Relaxed structures: R-3m RbHoO2(0001) on P63/mmc InGaO3(10-10)

4 cells of RbHoO2(0001) on 1 of InGaO3(10-10), with [11-20] along [1-210]; the film is strained by +0.8% and −3.6% in the plane and +0.8% along its normal. The learned potential PET-MAD placed the film on the substrate, for up to three pairs of terminations. DFT then relaxed up to 6 Å on each side of the interface, with the rest of the substrate held and the rest of the film rigid, and the same atoms of each slab alone.

The interface (14 Ga, 12 Ho, 14 In, 66 O and 12 Rb atoms), relaxed in r2SCAN+rVV10:
118
Lattice="3.3215 0 0 0 12.0271 0 0 0 56" pbc="T T F"
O 1.665 1.183 7.439
O 1.665 4.82 7.431
Ga 1.663 3.003 7.782
In 0.003 0.187 8.477
In 0.003 5.812 8.475
O 3.321 9.025 8.569
O 0.002 3.008 8.668
O 1.663 6.902 9.3
Ga 1.66 9.018 9.323
O 1.664 11.135 9.308
O 0.002 1.067 10.479
O 0.001 4.945 10.478
Ga 0 3.006 10.557
In 1.662 6.059 11.348
O 1.66 9.018 11.293
In 1.662 11.98 11.349
O 1.661 3.007 11.412
O 0.001 7.069 12.309
Ga 0 9.019 12.276
O 0.001 10.968 12.311
O 1.661 1.052 13.277
Ga 1.661 3.007 13.277
O 1.661 4.962 13.277
In 0 0 14.236
O 0 3.007 14.236
In 0 6.014 14.236
O 0 9.02 14.236
O 1.661 7.065 15.194
Ga 1.661 9.02 15.194
O 1.661 10.976 15.194
O 0 1.052 16.153
Ga 0 3.007 16.153
O 0 4.962 16.153
In 1.661 0 17.112
O 1.661 3.007 17.112
In 1.661 6.014 17.112
O 1.661 9.02 17.112
O 0 7.065 18.071
Ga 0 9.02 18.071
O 0 10.976 18.071
O 1.661 1.052 19.03
Ga 1.661 3.007 19.03
O 1.661 4.962 19.03
In 0 0 19.989
O 0 3.007 19.989
In 0 6.014 19.989
O 0 9.02 19.989
O 1.661 7.065 20.948
Ga 1.661 9.02 20.948
O 1.661 10.976 20.948
O 0.001 1.065 21.915
O 0.001 4.952 21.916
Ga 0.002 3.008 21.953
O 1.662 9.021 22.824
In 1.661 0.047 22.865
O 1.663 3.008 22.943
In 1.661 5.97 22.866
Ga 0.002 9.022 23.695
O 0.001 7.085 23.762
O 0.001 10.959 23.76
O 1.662 0.908 24.906
Ga 1.662 3.007 24.915
O 1.662 5.108 24.907
O 0.004 9.026 25.604
O 0.001 3.009 25.692
In 0.002 6.195 25.726
In 0.002 11.846 25.725
Ga 1.665 9.025 26.524
O 1.665 7.172 26.855
O 1.665 10.876 26.856
Rb 0.05 0.034 29.409
Rb 0.048 6.11 29.413
O 1.712 5.02 31.32
O 1.712 11.026 31.317
O 0.052 1.879 31.402
O 0.052 7.899 31.399
Ho 0.051 3.907 32.38
Ho 0.052 9.919 32.388
Ho 1.712 0.925 32.532
Ho 1.712 6.936 32.536
O 1.712 2.947 33.611
O 1.712 8.96 33.614
O 0.052 5.892 33.668
O 0.052 11.902 33.668
Rb 0.052 1.885 35.721
Rb 1.713 4.892 35.721
Rb 0.052 7.899 35.721
Rb 1.713 10.905 35.721
O 1.712 0.894 37.828
O 0.051 3.901 37.828
O 1.712 6.907 37.828
O 0.051 9.914 37.828
Ho 1.712 2.887 38.984
Ho 0.051 5.894 38.984
Ho 1.712 8.901 38.984
Ho 0.051 11.908 38.984
O 0.052 1.874 40.14
O 1.712 4.881 40.14
O 0.052 7.888 40.14
O 1.712 10.895 40.14
Rb 1.713 0.883 42.245
Rb 0.052 3.89 42.245
Rb 1.713 6.896 42.245
Rb 0.052 9.903 42.245
O 1.708 2.819 44.35
O 0.046 5.893 44.3
O 1.708 8.833 44.35
O 0.046 11.907 44.3
Ho 1.709 4.836 45.439
Ho 1.709 10.85 45.439
Ho 0.048 1.857 45.596
Ho 0.048 7.871 45.596
O 0.049 3.884 46.605
O 0.049 9.897 46.605
O 1.71 0.751 46.701
O 1.71 6.765 46.701
Rb 0.049 5.674 48.546
Rb 0.049 11.688 48.546

The strained slab of R-3m RbHoO2(0001) alone (12 Ho, 24 O and 12 Rb atoms), relaxed in r2SCAN+rVV10:
48
Lattice="3.3215 0 0 0 12.0271 0 0 0 33.6" pbc="T T F"
Rb 0.058 0.091 7.323
Rb 0.058 6.105 7.323
O 1.718 5.024 9.093
O 1.718 11.037 9.093
O 0.057 1.881 9.196
O 0.057 7.894 9.196
Ho 0.057 3.905 10.2
Ho 0.057 9.919 10.2
Ho 1.718 0.932 10.367
Ho 1.718 6.946 10.367
O 1.718 2.951 11.412
O 1.718 8.965 11.412
O 0.057 5.883 11.467
O 0.057 11.897 11.467
Rb 0.058 1.882 13.541
Rb 1.719 4.889 13.541
Rb 0.058 7.896 13.541
Rb 1.719 10.903 13.541
O 1.718 0.891 15.647
O 0.057 3.898 15.647
O 1.718 6.905 15.647
O 0.057 9.911 15.647
Ho 1.718 2.884 16.803
Ho 0.058 5.891 16.803
Ho 1.718 8.898 16.803
Ho 0.058 11.905 16.803
O 0.058 1.872 17.96
O 1.719 4.878 17.96
O 0.058 7.885 17.96
O 1.719 10.892 17.96
Rb 1.719 0.88 20.065
Rb 0.058 3.887 20.065
Rb 1.719 6.894 20.065
Rb 0.058 9.9 20.065
O 0.053 5.891 22.119
O 0.053 11.904 22.119
O 1.714 2.817 22.169
O 1.714 8.83 22.169
Ho 1.716 4.833 23.258
Ho 1.716 10.847 23.258
Ho 0.054 1.855 23.415
Ho 0.054 7.868 23.415
O 0.055 3.881 24.425
O 0.055 9.894 24.425
O 1.716 0.748 24.52
O 1.716 6.762 24.52
Rb 0.055 5.672 26.366
Rb 0.055 11.685 26.366
